Relaxed surfaces of Ba2PtSn6 (Amm2)

Miller indices refer to the conventional cell with roughly a = 4.7 Å, b = 4.8 Å, c = 24.5 Å. A slab's termination, or an adsorbate's site, needn't be the most stable one. Unless it was free, the lattice is the bulk crystal's, which may come from another functional.

A (001) slab (Ba2PtSn6), relaxed in r2SCAN+rVV10 with the first 5 atoms held:
9
Lattice="4.5342 0 0 0 4.6539 0 0 0 25.9979" pbc="T T F"
Sn 0 0 10.764
Sn 2.267 2.327 10.809
Pt 2.267 0 12.23
Ba 0 2.327 13.611
Sn 2.267 0 14.913
Sn 0 0 7.889
Sn 2.267 2.327 7.928
Sn 0 0 16.657
Ba 2.267 2.327 17.736
